Relaxed surfaces of Nb12C8Se8Cs (P-3m1)

Miller indices refer to the conventional cell with roughly a = 6.5 Å, c = 14.9 Å. A slab's termination, or an adsorbate's site, needn't be the most stable one. Unless it was free, the lattice is the bulk crystal's, which may come from another functional.

A (0001) slab (16 C, 2 Cs, 24 Nb and 16 Se atoms), relaxed in r2SCAN:
58
Lattice="6.494 0 0 0 11.2479 0 0 0 31.3115" pbc="T T F"
Cs 0 0.027 8.533
Se 3.247 1.878 11.323
Se 1.624 4.693 11.333
Se 4.87 4.693 11.333
Se 0 7.495 11.328
Se 3.247 7.491 11.332
Se 1.639 10.297 11.347
Se 4.855 10.297 11.347
Se 0 1.902 11.351
Nb 1.63 0.94 13.148
Nb 4.864 0.94 13.148
Nb 3.247 3.753 13.145
Nb 1.624 6.563 13.147
Nb 4.87 6.563 13.147
Nb 0 3.762 13.152
Nb 0 9.364 13.15
Nb 3.247 9.363 13.154
C 0 1.875 14.37
C 3.247 1.873 14.37
C 1.625 4.689 14.376
C 4.869 4.689 14.376
C 0 7.501 14.374
C 3.247 7.498 14.375
C 1.623 10.31 14.369
C 4.871 10.31 14.369
Nb 0 0.001 15.656
Nb 1.624 2.812 15.656
Nb 4.871 2.812 15.656
Nb 0 5.628 15.655
Nb 3.247 5.623 15.656
Nb 1.624 8.436 15.656
Nb 4.871 8.436 15.656
Nb 3.247 11.244 15.656
C 1.622 0.935 16.936
C 4.872 0.935 16.936
C 3.247 3.749 16.941
C 0 3.751 16.942
C 1.624 6.562 16.942
C 4.87 6.562 16.942
C 0 9.374 16.937
C 3.247 9.371 16.938
Nb 0 1.871 18.167
Nb 3.247 1.862 18.159
Nb 1.617 4.684 18.163
Nb 4.877 4.684 18.163
Nb 0 7.509 18.158
Nb 3.247 7.507 18.161
Nb 1.623 10.309 18.165
Nb 4.871 10.309 18.165
Se 1.623 0.931 19.979
Se 4.871 0.931 19.979
Se 0 3.746 19.988
Se 3.247 3.722 19.961
Se 1.608 6.575 19.965
Se 4.886 6.575 19.965
Se 0 9.381 19.98
Se 3.247 9.377 19.983
Cs 3.247 5.597 22.779

A (0001) slab (8 C, 1 Cs, 12 Nb and 8 Se atoms), relaxed in r2SCAN with the first 12 atoms held:
29
Lattice="6.494 0 0 -3.247 5.624 0 0 0 28.1757" pbc="T T F"
Nb 0 0 12.52
Nb 3.247 0 12.52
Nb -1.624 2.812 12.52
Nb 1.624 2.812 12.52
C 1.623 0.937 13.803
C 4.871 0.937 13.803
C 0 3.749 13.802
C 3.247 3.749 13.803
Nb 0 1.878 15.031
Nb 3.247 1.875 15.029
Nb -1.62 4.685 15.031
Nb 1.62 4.685 15.031
Se 0 1.873 8.202
Se 3.247 1.875 8.204
Se -1.625 4.688 8.202
Se 1.625 4.688 8.202
Nb 1.623 0.937 10.017
Nb 4.871 0.937 10.017
Nb 0 3.749 10.016
Nb 3.247 3.75 10.017
C 0 1.875 11.245
C 3.247 1.875 11.246
C -1.623 4.687 11.245
C 1.623 4.687 11.245
Se 1.639 0.947 16.832
Se 4.855 0.947 16.832
Se 3.247 3.731 16.832
Se 0 3.749 16.859
Cs 0 0 19.608
